Relaxed crystal structures

TiCr2 (Fd-3m), relaxed in r2SCAN:
{"group": "Fd-3m", "origin": 2, "cell": {"a": 6.821}, "sites": [["Ti", "8a", 0.125, 0.125, 0.125], ["Cr", "16d", 0.5, 0.5, 0.5]]}

PdAg5 (Cmmm), relaxed in r2SCAN:
{"group": "Cmmm", "cell": {"a": 4.082, "b": 12.148, "c": 4.083}, "sites": [["Pd", "2a", 0, 0, 0], ["Ag", "2c", 0.5, 0, 0.5], ["Ag", "4i", 0, 0.3345, 0], ["Ag", "4j", 0, 0.1647, 0.5]]}
